Relaxed structures from a DFT study of these cases:
- bis(cyclopentadienyl)dimethylhafnium adsorbed on a full inhibitor layer of trimethoxy(propyl)silane (bound by Si(nPr)(OMe)3 + H* → SiC5H13O2* + CH4O; 2.8 per nm²) on amorphous SiO2 with 4.1 OH per nm²
- the reaction O-[C5H13O2Si]* + HfCp2Me2 → O-Hf(C5H5)2Me* + [C5H13O2Si]Me (HfCp2Me2 = bis(cyclopentadienyl)dimethylhafnium) at a full inhibitor layer of trimethoxy(propyl)silane (bound by Si(nPr)(OMe)3 + H* → SiC5H13O2* + CH4O; 2.8 per nm²) on amorphous SiO2 with 4.1 OH per nm²
- the reaction O-H* + HfCp2Me2 → O-Hf(C5H5)2Me* + CH4 (HfCp2Me2 = bis(cyclopentadienyl)dimethylhafnium) at a full inhibitor layer of trimethoxy(propyl)silane (bound by Si(nPr)(OMe)3 + H* → SiC5H13O2* + CH4O; 2.8 per nm²) on amorphous SiO2 with 4.1 OH per nm²
- bis(cyclopentadienyl)dimethylhafnium adsorbed on a full inhibitor layer of trimethoxy(propyl)silane (bound by Si(nPr)(OMe)3 + H* → SiC5H13O2* + CH4O; 2.8 per nm²), less one molecule per cell, on amorphous SiO2 with 4.1 OH per nm²
- the reaction O-H* + HfCp2Me2 → O-Hf(C5H5)2Me* + CH4 (HfCp2Me2 = bis(cyclopentadienyl)dimethylhafnium) at a full inhibitor layer of trimethoxy(propyl)silane (bound by Si(nPr)(OMe)3 + H* → SiC5H13O2* + CH4O; 2.8 per nm²), less one molecule per cell, on amorphous SiO2 with 4.1 OH per nm²
- the reaction O-[C5H13O2Si]* + HfCp2Me2 → O-Hf(C5H5)2Me* + [C5H13O2Si]Me (HfCp2Me2 = bis(cyclopentadienyl)dimethylhafnium) at a full inhibitor layer of trimethoxy(propyl)silane (bound by Si(nPr)(OMe)3 + H* → SiC5H13O2* + CH4O; 2.8 per nm²), less one molecule per cell, on amorphous SiO2 with 4.1 OH per nm²

They can include metastable forms and reference structures, such as a clean host or a free molecule. Learned potentials proposed many of the starting structures, and made any amorphous part.

A slab (C27H64HfO66Si32), relaxed in r2SCAN+rVV10 with the first 34 atoms held:
190
Lattice="12.0481 0 0 -0.1842 12.0409 0 0 0 30" pbc="T T F"
H 6.495 8.504 6
H 1.397 2.37 6.221
H 5.891 4.253 6.189
H 11.44 11.547 6.235
O 0.269 11.591 6.618
O 0.771 2.226 6.933
O 8.161 3.645 7.092
H 10.633 4.226 7.212
Si 6.606 3.958 7.436
Si 6.571 8.685 7.449
Si 0.771 0.764 7.654
O 7.192 10.182 7.744
H 2.94 4.14 7.884
Si 9.444 3.98 8.027
O 5.941 2.668 8.148
O 7.549 7.546 8.092
O 5.076 8.57 8.086
O 2.237 0.405 8.21
O 6.488 5.182 8.481
O 9.145 0.083 8.704
O 11.695 0.874 8.784
O 9.067 5.368 8.81
O 3.884 10.753 8.875
O 9.703 2.679 8.951
Si 7.654 6.183 8.968
Si 7.948 10.878 9.001
Si 3.326 0.06 9.346
Si 10.2 1.178 9.301
Si 4.285 9.267 9.312
O 8.806 9.659 9.647
O 2.968 8.441 9.835
O 6.863 11.426 10.101
O 5.329 9.28 10.562
O 2.308 11.819 10.685
Si 3.008 4.303 9.329
O 3.035 5.897 9.465
O 4.48 1.158 9.663
Si 5.366 2.515 9.672
O 4.365 3.731 9.995
O 1.771 3.633 10.141
O 7.31 6.478 10.51
Si 2.86 7.024 10.577
O 6.531 2.647 10.815
O 10.307 1.064 10.907
Si 9.214 9.483 11.208
O 1.412 6.792 11.272
O 10.688 10.061 11.434
O 11.734 3.203 11.587
O 4.14 7.036 11.589
Si 1.301 3.322 11.661
O 9.034 7.97 11.729
Si 7.107 11.462 11.718
O 9.051 3.141 11.851
Si 4.99 8.4 11.918
Si 10.457 2.291 11.953
Si 7.575 2.44 12.047
Si 7.691 7.08 11.955
Si 2.004 0.325 12.119
O 7.882 0.861 12.092
O 8.204 10.364 12.096
O 2.029 1.958 12.185
O 0.288 11.932 12.314
O 6.426 7.956 12.518
O 1.671 4.586 12.638
Si 1.145 6.13 12.733
Si 11.423 10.678 12.733
O 5.905 11.189 12.772
O 3.996 9.254 12.862
O 8.009 5.902 12.988
O 0.341 9.455 13.168
O 2.746 11.624 13.215
O 11.671 6.135 13.304
O 10.683 1.793 13.465
O 7.106 2.842 13.545
H 4.695 5.232 13.498
O 1.887 7.195 13.728
H 4.297 3.533 13.81
H 9.361 3.786 13.753
O 10.355 11.249 13.83
Si 3.342 10.297 13.917
C 4.442 4.509 14.274
Si 1.108 8.551 14.261
Si 5.907 11.322 14.411
Si 10.206 0.66 14.533
Si 8.539 5.661 14.507
O 9.307 4.234 14.605
H 2.318 2.722 14.655
O 6.121 0.828 14.793
H 0.554 2.754 14.825
H 3.519 4.82 14.763
Si 11.244 6.591 14.831
H 4.294 7.604 14.846
O 2.278 9.491 14.834
O 8.672 1.033 14.871
Si 7.304 1.935 14.92
O 9.657 6.809 14.852
O 4.49 10.75 14.941
H 5.259 4.457 14.991
O -0.048 7.99 15.236
O 7.024 10.454 15.192
C 1.49 2.452 15.305
O 1.53 1.04 15.516
O 7.354 5.712 15.579
H 6.932 6.598 15.676
O 6.111 7.981 15.749
H 9.827 9.815 15.682
C 4.73 7.646 15.844
O 11.014 0.724 15.925
O 11.773 5.513 15.908
H 4.102 2.172 15.99
H 1.589 2.998 16.25
O 7.09 2.728 16.285
H 4.636 6.657 16.293
H 4.179 8.372 16.445
Si 6.883 9.302 16.358
Si 0.444 0.374 16.545
O 0.404 10.791 16.522
H 11.04 3.068 16.749
H 2.199 6.89 16.733
O 8.363 8.761 16.71
C 9.534 9.581 16.704
C 4.208 1.933 17.035
H 5.035 12.016 16.958
H 2.597 5.251 17.145
H 10.342 9.024 17.174
H 0.995 9.012 17.324
H 2.275 10.254 17.272
H 9.372 10.513 17.257
C 4.806 0.769 17.548
H 9.937 4.182 17.54
Si 0.235 5.715 17.457
C 2.038 6.123 17.5
C 1.211 10.072 17.451
H 8.219 5.074 17.584
C 10.808 3.548 17.698
H 5.667 5.695 17.746
H 4.959 10.072 17.703
C 6.003 9.813 17.907
H 7.731 0.315 18.149
C 3.833 2.744 18.13
Hf 6.318 2.713 18.134
H 3.344 3.703 18.075
H 9.455 7.014 18.1
O 11.926 4.298 18.186
O 11.534 6.965 18.186
C 0.669 0.994 18.271
H 0.727 2.087 18.272
H 6.463 10.718 18.312
H 10.567 2.789 18.438
C 7.595 4.824 18.422
C 6.218 5.146 18.493
H 0.97 10.348 18.48
H 1.669 0.668 18.592
H 5.603 7.791 18.562
H 8.799 1.598 18.679
C 7.8 1.177 18.82
H 3.663 6.694 18.811
C 10.264 6.928 18.829
H 10.658 0.691 18.88
C 2.571 6.618 18.853
C 4.792 0.843 18.961
H 2.203 7.634 19.023
C 6.054 8.701 18.964
H 7.095 8.441 19.178
C 11.662 0.529 19.282
C 4.18 2.058 19.323
H 10.142 6.007 19.405
H 11.551 11.488 19.433
H 10.207 7.779 19.51
H 5.184 0.101 19.639
C 7.924 4.073 19.564
C 5.713 4.634 19.709
H 7.737 0.812 19.849
H 8.887 3.652 19.799
H 2.409 4.695 19.874
C 2.162 5.747 20.037
H 4.697 4.722 20.059
H 4.293 9.344 20.055
H 1.083 5.793 20.203
H 4.015 2.41 20.329
C 5.337 9.083 20.252
C 6.754 3.941 20.355
H 11.705 2.324 20.494
C 11.797 1.241 20.622
H 5.813 9.949 20.722
H 2.655 6.076 20.954
H 5.349 8.263 20.972
H 0.73 1.05 21.066
H 11.034 0.915 21.333
H 6.68 3.402 21.288

A slab (C26H60HfO66Si32), relaxed in r2SCAN+rVV10 with the first 34 atoms held:
185
Lattice="12.0481 0 0 -0.1842 12.0409 0 0 0 30" pbc="T T F"
H 6.495 8.504 6
H 1.397 2.37 6.221
H 5.891 4.253 6.189
H 11.44 11.547 6.235
O 0.269 11.591 6.618
O 0.771 2.226 6.933
O 8.161 3.645 7.092
H 10.633 4.226 7.212
Si 6.606 3.958 7.436
Si 6.571 8.685 7.449
Si 0.771 0.764 7.654
O 7.192 10.182 7.744
H 2.94 4.14 7.884
Si 9.444 3.98 8.027
O 5.941 2.668 8.148
O 7.549 7.546 8.092
O 5.076 8.57 8.086
O 2.237 0.405 8.21
O 6.488 5.182 8.481
O 9.145 0.083 8.704
O 11.695 0.874 8.784
O 9.067 5.368 8.81
O 3.884 10.753 8.875
O 9.703 2.679 8.951
Si 7.654 6.183 8.968
Si 7.948 10.878 9.001
Si 3.326 0.06 9.346
Si 10.2 1.178 9.301
Si 4.285 9.267 9.312
O 8.806 9.659 9.647
O 2.968 8.441 9.835
O 6.863 11.426 10.101
O 5.329 9.28 10.562
O 2.308 11.819 10.685
Si 3.009 4.304 9.329
O 3.035 5.899 9.465
O 4.48 1.158 9.663
Si 5.366 2.515 9.672
O 4.366 3.731 9.993
O 1.773 3.637 10.144
O 7.308 6.482 10.508
Si 2.861 7.025 10.579
O 6.532 2.645 10.815
O 10.309 1.068 10.907
Si 9.212 9.483 11.209
O 1.412 6.789 11.276
O 10.686 10.063 11.435
O 11.734 3.212 11.587
O 4.139 7.036 11.592
Si 1.302 3.324 11.664
O 9.035 7.97 11.728
Si 7.106 11.462 11.719
O 9.048 3.141 11.857
Si 4.992 8.397 11.918
Si 10.458 2.297 11.951
Si 7.692 7.079 11.952
Si 2.003 0.325 12.119
O 7.883 0.861 12.093
Si 7.571 2.439 12.05
O 8.201 10.363 12.097
O 2.026 1.958 12.186
O 0.287 11.934 12.311
O 6.428 7.956 12.518
O 1.678 4.585 12.646
Si 1.142 6.128 12.737
Si 11.422 10.68 12.733
O 5.903 11.194 12.773
O 3.999 9.254 12.862
O 8.017 5.894 12.974
O 0.343 9.458 13.165
O 2.742 11.621 13.215
O 11.667 6.131 13.306
O 10.692 1.798 13.462
O 7.091 2.837 13.548
H 9.367 3.778 13.746
O 1.881 7.194 13.733
O 10.358 11.253 13.832
Si 3.341 10.295 13.916
Si 1.102 8.551 14.26
Si 5.907 11.318 14.412
Si 10.215 0.668 14.532
Si 8.53 5.646 14.498
O 9.303 4.222 14.598
H 2.359 2.776 14.673
O 6.132 0.82 14.808
H 0.591 2.803 14.803
Si 11.233 6.592 14.83
H 4.301 7.661 14.825
O 2.278 9.486 14.832
O 8.681 1.039 14.87
Si 7.308 1.935 14.924
O 9.644 6.797 14.854
O 4.488 10.75 14.941
O -0.063 7.996 15.23
O 7.022 10.439 15.184
C 1.515 2.499 15.303
O 1.551 1.086 15.506
O 7.327 5.686 15.549
H 6.926 6.579 15.666
H 9.831 9.82 15.692
C 4.743 7.615 15.82
O 6.121 7.964 15.756
O 11.033 0.742 15.916
O 11.766 5.521 15.912
H 4.105 2.19 16.002
H 4.659 6.588 16.178
O 7.099 2.725 16.29
H 1.59 3.038 16.254
Si 6.882 9.293 16.356
Si 0.468 0.407 16.533
H 4.19 8.279 16.487
O 0.439 10.825 16.505
H 11.057 3.081 16.738
H 2.192 6.897 16.732
O 8.365 8.765 16.717
C 9.526 9.599 16.713
C 4.215 1.954 17.048
H 5.025 12.029 16.965
H 2.585 5.254 17.135
H 10.334 9.06 17.204
H 9.345 10.539 17.248
H 1.013 9.044 17.317
H 2.305 10.272 17.253
C 1.24 10.103 17.436
H 9.931 4.173 17.525
Si 0.228 5.727 17.46
C 2.032 6.127 17.497
C 4.807 0.786 17.558
H 8.228 5.091 17.57
C 10.809 3.551 17.688
H 5.678 5.711 17.747
H 4.949 10.073 17.681
C 5.992 9.815 17.896
Hf 6.334 2.727 18.139
C 3.851 2.768 18.144
H 3.37 3.731 18.092
H 9.457 7.04 18.124
H 7.73 0.318 18.175
O 11.912 4.313 18.192
O 11.535 6.982 18.189
C 0.689 1.022 18.262
H 0.741 2.114 18.27
H 6.45 10.723 18.296
H 10.572 2.783 18.42
C 7.61 4.842 18.412
C 6.233 5.164 18.492
H 1.005 10.388 18.464
H 1.689 0.699 18.584
H 5.58 7.801 18.567
H 8.808 1.603 18.68
C 7.808 1.189 18.834
C 2.574 6.615 18.849
H 3.666 6.685 18.803
C 10.272 6.95 18.845
H 10.677 0.698 18.863
C 4.802 0.861 18.97
H 2.211 7.633 19.023
C 6.034 8.713 18.963
H 7.073 8.449 19.184
C 11.682 0.545 19.268
C 4.2 2.081 19.335
H 10.152 6.028 19.42
H 11.58 11.504 19.417
H 10.226 7.8 19.528
H 5.193 0.118 19.647
C 7.946 4.094 19.554
C 5.736 4.655 19.713
H 8.912 3.673 19.784
H 7.753 0.837 19.869
H 2.413 4.693 19.872
C 2.165 5.745 20.034
H 4.274 9.382 20.039
H 4.722 4.742 20.067
H 1.087 5.791 20.2
C 5.314 9.11 20.244
H 4.046 2.435 20.342
C 6.782 3.963 20.353
H 11.704 2.337 20.484
C 11.805 1.255 20.611
H 5.796 9.972 20.713
H 2.658 6.075 20.951
H 5.312 8.293 20.969
H 0.737 1.072 21.058
H 11.042 0.921 21.317
H 6.714 3.425 21.287

A slab (C15H48O66Si32), relaxed in r2SCAN+rVV10 with the first 34 atoms held:
161
Lattice="12.0481 0 0 -0.1842 12.0409 0 0 0 30" pbc="T T F"
H 6.495 8.504 6
H 1.397 2.37 6.221
H 5.891 4.253 6.189
H 11.44 11.547 6.235
O 0.269 11.591 6.618
O 0.771 2.226 6.933
O 8.161 3.645 7.092
H 10.633 4.226 7.212
Si 6.606 3.958 7.436
Si 6.571 8.685 7.449
Si 0.771 0.764 7.654
O 7.192 10.182 7.744
H 2.94 4.14 7.884
Si 9.444 3.98 8.027
O 5.941 2.668 8.148
O 7.549 7.546 8.092
O 5.076 8.57 8.086
O 2.237 0.405 8.21
O 6.488 5.182 8.481
O 9.145 0.083 8.704
O 11.695 0.874 8.784
O 9.067 5.368 8.81
O 3.884 10.753 8.875
O 9.703 2.679 8.951
Si 7.654 6.183 8.968
Si 7.948 10.878 9.001
Si 3.326 0.06 9.346
Si 10.2 1.178 9.301
Si 4.285 9.267 9.312
O 8.806 9.659 9.647
O 2.968 8.441 9.835
O 6.863 11.426 10.101
O 5.329 9.28 10.562
O 2.308 11.819 10.685
Si 3.019 4.304 9.333
O 3.011 5.894 9.514
O 4.475 1.162 9.664
Si 5.37 2.512 9.672
O 4.384 3.741 9.992
O 1.793 3.602 10.13
O 7.284 6.463 10.516
Si 2.831 7.041 10.607
O 6.541 2.619 10.814
O 10.331 1.067 10.896
Si 9.193 9.443 11.212
O 1.382 6.839 11.312
O 11.718 3.267 11.523
O 10.684 9.96 11.453
Si 1.285 3.341 11.645
O 4.095 7.073 11.637
O 8.99 7.934 11.732
Si 7.12 11.456 11.72
O 9.066 3.14 11.84
Si 10.488 2.305 11.921
Si 4.953 8.436 11.932
O 7.968 0.835 12.037
Si 7.605 2.397 12.022
Si 7.628 7.078 11.968
Si 1.952 0.331 12.094
O 8.187 10.331 12.1
O 1.953 1.959 12.199
O 0.253 11.881 12.217
O 6.384 7.985 12.526
O 1.668 4.609 12.61
Si 11.457 10.606 12.711
Si 1.131 6.148 12.767
O 5.921 11.279 12.799
O 3.973 9.34 12.855
O 7.882 5.925 13.051
O 0.424 9.429 13.154
O 2.633 11.66 13.257
O 10.8 1.781 13.399
O 11.674 6.132 13.373
O 7.138 2.723 13.536
H 9.382 3.902 13.508
O 1.898 7.179 13.784
O 10.438 11.195 13.836
Si 3.294 10.347 13.935
H 3.953 4.126 14.224
Si 1.124 8.537 14.311
O 9.4 4.25 14.41
Si 5.921 11.284 14.449
Si 10.39 0.647 14.48
Si 8.563 5.634 14.499
H 4.434 7.959 14.704
O 8.85 0.957 14.84
H 3.961 2.464 14.81
O 9.608 6.841 14.84
Si 7.488 1.857 14.905
Si 11.202 6.613 14.889
O 2.274 9.512 14.892
O 4.43 10.884 14.924
O 6.336 0.723 15.008
H 1.699 4.192 14.962
C 4.179 3.498 15.091
H 4.826 6.293 15.133
O 6.9 10.179 15.103
O -0.088 8.02 15.241
H 5.246 3.574 15.291
C 4.811 7.32 15.498
H 2.424 0.857 15.582
O 7.484 5.448 15.683
H 9.545 9.637 15.746
O 11.348 0.792 15.759
H 7.004 6.274 15.935
O 6.148 7.673 15.854
C 1.854 3.93 16.015
O 11.602 5.56 16.029
H 1.431 2.927 16.122
H 7.444 3.734 16.145
O 7.409 2.762 16.219
C 3.362 3.941 16.297
H 4.141 7.391 16.357
Si 6.682 9.145 16.371
C 2.552 0.536 16.62
H 3.676 4.951 16.574
H 2.54 11.499 16.633
C 9.35 9.463 16.805
O -0.012 10.646 16.844
H 3.427 1.038 17.032
Si 0.83 5.147 16.955
O 8.118 8.789 17.009
Si 12.001 0.203 17.133
H 3.591 3.31 17.163
O 1.688 6.53 17.212
H 10.143 8.835 17.205
H 4.494 9.825 17.27
H 9.354 10.421 17.335
O 1.416 0.882 17.41
H 5.84 11.934 17.409
H 0.619 8.8 17.451
H 9.036 0.753 17.567
C 5.52 9.805 17.654
H 9.858 2.27 17.775
C 0.562 9.813 17.845
H 1.569 10.152 18.114
C 5.898 11.186 18.205
C 9.631 1.329 18.283
O 0.223 4.612 18.368
C 2.362 6.818 18.425
H 2.765 7.831 18.361
H 5.531 9.07 18.47
H 6.944 11.176 18.534
C 10.93 0.578 18.601
H 3.195 6.127 18.598
H 1.326 2.881 18.745
H -0.053 9.804 18.753
H 3.96 11.648 19.059
H 10.507 11.675 19.108
H 11.526 1.151 19.319
H 7.868 2.119 19.264
C 0.901 3.744 19.265
H 1.678 6.767 19.278
C 5.009 11.618 19.365
C 8.795 1.604 19.524
H 5.467 0.57 19.727
H 1.698 4.272 19.8
H 8.535 0.674 20.038
H 0.175 3.391 19.997
H 9.343 2.23 20.233
H 5.091 10.919 20.201

A slab (C27H64HfO66Si32), relaxed in r2SCAN+rVV10 with the first 34 atoms held:
190
Lattice="12.0481 0 0 -0.1842 12.0409 0 0 0 30" pbc="T T F"
H 6.495 8.504 6
H 1.397 2.37 6.221
H 5.891 4.253 6.189
H 11.44 11.547 6.235
O 0.269 11.591 6.618
O 0.771 2.226 6.933
O 8.161 3.645 7.092
H 10.633 4.226 7.212
Si 6.606 3.958 7.436
Si 6.571 8.685 7.449
Si 0.771 0.764 7.654
O 7.192 10.182 7.744
H 2.94 4.14 7.884
Si 9.444 3.98 8.027
O 5.941 2.668 8.148
O 7.549 7.546 8.092
O 5.076 8.57 8.086
O 2.237 0.405 8.21
O 6.488 5.182 8.481
O 9.145 0.083 8.704
O 11.695 0.874 8.784
O 9.067 5.368 8.81
O 3.884 10.753 8.875
O 9.703 2.679 8.951
Si 7.654 6.183 8.968
Si 7.948 10.878 9.001
Si 3.326 0.06 9.346
Si 10.2 1.178 9.301
Si 4.285 9.267 9.312
O 8.806 9.659 9.647
O 2.968 8.441 9.835
O 6.863 11.426 10.101
O 5.329 9.28 10.562
O 2.308 11.819 10.685
Si 2.995 4.326 9.337
O 2.948 5.915 9.531
O 4.465 1.175 9.666
Si 5.355 2.532 9.665
O 4.369 3.765 9.976
O 1.785 3.628 10.162
O 7.344 6.454 10.524
Si 2.798 7.049 10.647
O 6.531 2.67 10.789
O 10.375 1.103 10.899
Si 9.234 9.499 11.202
O 1.385 6.78 11.439
O 10.729 10.034 11.412
O 11.751 3.324 11.608
O 4.104 7.069 11.63
O 9.08 3.198 11.724
Si 1.326 3.355 11.691
O 9.059 7.987 11.721
Si 7.148 11.51 11.713
Si 10.479 2.369 11.908
Si 4.997 8.409 11.922
O 7.958 0.91 12.013
Si 7.63 2.488 11.972
Si 7.728 7.088 11.953
Si 2.019 0.337 12.114
O 8.231 10.392 12.087
O 2.005 1.964 12.194
O 0.321 11.908 12.318
O 6.446 7.951 12.483
O 1.761 4.577 12.704
Si 11.463 10.648 12.712
O 5.962 11.315 12.8
Si 1.232 6.109 12.948
O 4.075 9.304 12.903
O 8.097 5.964 13.033
O 0.372 9.432 13.192
O 2.779 11.655 13.202
O 10.754 1.836 13.399
O 7.171 2.88 13.474
O 1.997 7.284 13.789
O 10.377 11.237 13.773
O 11.938 5.93 13.892
Si 3.42 10.368 13.937
H 10.384 4.202 14.079
Si 1.197 8.618 14.318
Si 10.297 0.674 14.433
H 4.024 1.828 14.35
Si 5.98 11.44 14.443
O 9.545 4.261 14.546
Si 8.745 5.676 14.488
H 5.723 8.525 14.569
O 8.762 1.016 14.773
Si 7.456 1.989 14.833
O 6.234 0.93 14.888
H 2.398 2.232 14.887
O 9.768 6.875 14.9
O 2.334 9.61 14.873
O 4.555 10.873 14.949
C 3.359 1.832 15.214
H 3.384 4.415 15.199
O 7.127 10.567 15.158
H 5.111 4.199 15.323
Si 11.347 6.687 15.281
H 5.619 6.91 15.261
H 0.612 3.123 15.413
O 0.087 8.119 15.37
H 9.673 9.42 15.426
H 3.2 0.802 15.53
O 7.543 5.438 15.548
C 5.718 7.967 15.497
H 3.207 7.001 15.729
O 11.18 0.743 15.755
C 4.182 4.119 15.897
H 7.402 3.84 16.068
H 4.872 8.283 16.105
O 7.42 2.866 16.169
H 7.228 6.096 16.185
O 6.949 8.181 16.196
C 3.926 2.673 16.339
C 0.505 3.25 16.496
C 9.873 9.533 16.491
Si 7.22 9.762 16.587
H 10.651 10.282 16.628
H 4.861 2.24 16.706
H 11.522 3.538 16.708
O 11.51 6.045 16.739
H 1.16 4.053 16.831
H 1.965 6.448 16.839
C 3.011 6.759 16.77
H 10.239 8.589 16.889
O 0.873 11.48 16.96
Si 0.017 0.688 17.11
H 5.269 0.079 17.223
O 0.873 2.068 17.19
H 3.217 2.653 17.17
O 8.707 9.912 17.217
Si 4.102 5.353 17.276
H 8.622 7.061 17.253
H 2.723 10.667 17.267
H 3.135 7.664 17.365
H 9.029 4.395 17.47
H 9.095 1.026 17.6
H 1.011 8.512 17.636
O 5.623 5.84 17.706
H 5.103 9.764 17.821
C 2.047 11.37 17.757
H 2.736 0.295 17.85
H 6.843 0.364 17.921
C 6.046 10.317 17.908
C 5.745 11.813 18.037
C 8.819 6.51 18.156
H 9.924 2.383 18.309
C 9.026 5.114 18.276
C 9.668 1.332 18.479
C 10.944 0.488 18.57
O 3.382 4.752 18.632
C 0.73 8.202 18.629
H 6.239 7.562 18.651
H 10.478 11.477 18.68
Hf 11.189 6.269 18.759
H 6.507 9.96 18.84
H 1.804 10.989 18.755
C 5.745 6.622 18.893
H 10.935 9.406 18.98
H 4.986 3.508 19.138
H 11.714 3.497 19.057
H 2.23 6.64 19.188
H 1.161 4.407 19.286
H 4.768 6.841 19.341
C 11.635 8.664 19.328
C 5.279 0.101 19.374
H 5.001 1.154 19.436
C 8.937 7.085 19.437
C 1.37 7.239 19.436
H 11.507 0.752 19.475
C 3.999 3.816 19.501
C 0.093 4.39 19.519
H 4.191 11.546 19.526
H 7.895 1.819 19.644
H 3.362 2.933 19.589
C 9.281 4.834 19.633
H 6.351 6.082 19.622
C 8.799 1.21 19.723
H 8.825 8.135 19.661
H 8.494 0.17 19.872
H 9.499 3.866 20.051
H 5.774 11.924 20.202
C 9.235 6.049 20.353
H 4.119 4.266 20.49
H 9.347 1.523 20.617
H -0.004 4.265 20.603
C 0.637 7.121 20.643
C 11.601 8.013 20.585
H 9.405 6.158 21.413
H 10.856 8.161 21.35
H 0.871 6.451 21.455

A slab (C21H48HfO64Si31), relaxed in r2SCAN+rVV10 with the first 34 atoms held:
165
Lattice="12.0481 0 0 -0.1842 12.0409 0 0 0 30" pbc="T T F"
H 6.495 8.504 6
H 1.397 2.37 6.221
H 5.891 4.253 6.189
H 11.44 11.547 6.235
O 0.269 11.591 6.618
O 0.771 2.226 6.933
O 8.161 3.645 7.092
H 10.633 4.226 7.212
Si 6.606 3.958 7.436
Si 6.571 8.685 7.449
Si 0.771 0.764 7.654
O 7.192 10.182 7.744
H 2.94 4.14 7.884
Si 9.444 3.98 8.027
O 5.941 2.668 8.148
O 7.549 7.546 8.092
O 5.076 8.57 8.086
O 2.237 0.405 8.21
O 6.488 5.182 8.481
O 9.145 0.083 8.704
O 11.695 0.874 8.784
O 9.067 5.368 8.81
O 3.884 10.753 8.875
O 9.703 2.679 8.951
Si 7.654 6.183 8.968
Si 7.948 10.878 9.001
Si 3.326 0.06 9.346
Si 10.2 1.178 9.301
Si 4.285 9.267 9.312
O 8.806 9.659 9.647
O 2.968 8.441 9.835
O 6.863 11.426 10.101
O 5.329 9.28 10.562
O 2.308 11.819 10.685
Si 3.003 4.315 9.332
O 2.98 5.905 9.514
O 4.467 1.168 9.662
Si 5.357 2.523 9.664
O 4.369 3.751 9.983
O 1.78 3.615 10.138
O 7.328 6.462 10.524
Si 2.822 7.043 10.622
O 6.53 2.646 10.788
O 10.363 1.104 10.9
Si 9.206 9.486 11.21
O 1.394 6.8 11.375
O 10.694 10.039 11.419
O 11.746 3.305 11.591
O 4.111 7.066 11.625
O 9.055 3.196 11.741
Si 1.32 3.346 11.668
O 9.032 7.976 11.736
Si 7.129 11.503 11.714
Si 10.461 2.374 11.902
Si 4.991 8.413 11.928
O 7.97 0.89 12.017
Si 7.613 2.462 11.983
Si 7.699 7.077 11.97
Si 2.001 0.337 12.109
O 8.192 10.369 12.094
O 2.006 1.965 12.195
O 0.293 11.928 12.287
O 6.422 7.945 12.522
O 1.766 4.581 12.653
Si 11.444 10.665 12.702
O 5.92 11.336 12.782
Si 1.206 6.106 12.852
O 4.042 9.311 12.883
O 8.049 5.936 13.039
O 0.377 9.459 13.157
O 2.725 11.664 13.239
O 10.71 1.863 13.407
O 7.108 2.818 13.477
O 11.816 5.975 13.611
O 1.948 7.229 13.787
O 10.369 11.26 13.772
Si 3.365 10.347 13.932
H 10.191 4.013 14.152
Si 1.146 8.584 14.277
Si 10.266 0.691 14.439
Si 5.936 11.384 14.429
Si 8.665 5.649 14.514
O 9.375 4.193 14.624
O 8.73 1.012 14.804
H 0.753 2.835 14.848
O 6.214 0.854 14.946
Si 7.397 1.962 14.855
O 9.738 6.816 14.886
H 4.666 7.488 14.939
O 2.303 9.541 14.854
O 4.5 10.849 14.943
H 2.366 2.128 15.121
Si 11.334 6.599 15.086
O 7.042 10.395 15.068
O -0.013 8.072 15.269
C 1.571 2.733 15.569
O 7.493 5.569 15.628
H 10.046 9.819 15.705
O 11.149 0.782 15.761
H 1.96 3.728 15.79
H 7.081 6.43 15.866
C 4.95 7.668 15.978
H 7.323 3.833 16.097
O 6.351 7.953 16.053
O 7.296 2.863 16.172
O 11.732 5.732 16.364
H 4.351 8.486 16.378
Si 6.978 9.438 16.404
H 4.751 6.769 16.562
H 2.192 7.167 16.55
O 1.026 11.526 16.582
C 9.63 9.909 16.707
O 1.11 2.161 16.783
O 8.49 9.078 16.85
Si 0.258 0.783 16.894
H 9.39 10.958 16.907
H 3.152 0.102 17.016
H 2.637 10.402 17.155
H 9.085 6.962 17.33
C 2.234 11.396 17.333
H 6.986 0.216 17.409
H 10.38 9.579 17.429
H 5.001 10.46 17.429
H 0.5 9.015 17.531
C 1.927 7.301 17.587
C 6.025 10.261 17.76
H 9.305 4.347 17.888
H 9.47 0.984 17.986
C 1.008 8.253 18.102
C 9.47 6.532 18.239
C 6.654 11.574 18.251
H 10.324 2.438 18.397
Hf 11.937 6.051 18.359
H 2.052 11.51 18.409
C 9.585 5.159 18.544
C 11.531 0.657 18.57
H 1.664 3.843 18.58
H 3.065 5.677 18.585
H 5.949 9.554 18.595
C 10.193 1.395 18.697
C 2.383 6.509 18.655
H 7.647 11.37 18.665
H 11.206 11.634 18.803
H 4.987 0.443 18.895
H 0.049 3.286 18.969
C 0.743 4.115 19.1
C 5.979 0.227 19.299
H 0.188 1.04 19.317
C 9.98 7.269 19.329
H 10.016 8.345 19.398
C 0.935 8.059 19.502
H 6.42 1.174 19.615
C 10.152 5.045 19.835
C 1.761 6.97 19.841
C 9.623 1.335 20.106
H 8.701 1.913 20.192
H 0.974 4.181 20.169
H 0.332 8.632 20.189
H 5.667 11.637 20.183
C 10.407 6.347 20.319
H 9.4 0.304 20.396
H 10.37 4.127 20.354
H 10.339 1.729 20.833
H 1.892 6.551 20.827
H 10.847 6.593 21.274

A molecule (C6H16O2Si), relaxed in r2SCAN+rVV10:
25
C6H16O2Si
Si 0.412 0.472 0.442
C -1.766 -0.928 -2.909
C -1.466 -0.246 -1.58
C 0.019 -0.296 -1.206
H -2.827 -0.879 -3.158
H -1.207 -0.458 -3.721
H -1.476 -1.981 -2.878
H -1.799 0.796 -1.625
H -2.06 -0.713 -0.787
H 0.367 -1.336 -1.194
H 0.618 0.2 -1.979
C 2.711 0.658 1.814
O 2.026 0.23 0.649
H 2.834 1.746 1.823
H 3.7 0.199 1.817
H 2.182 0.36 2.725
C -0.35 -1.657 1.879
O -0.429 -0.259 1.656
H 0.688 -1.991 1.975
H -0.879 -1.886 2.805
H -0.82 -2.217 1.063
C -0.045 2.264 0.573
H -1.119 2.403 0.436
H 0.474 2.861 -0.179
H 0.211 2.661 1.558
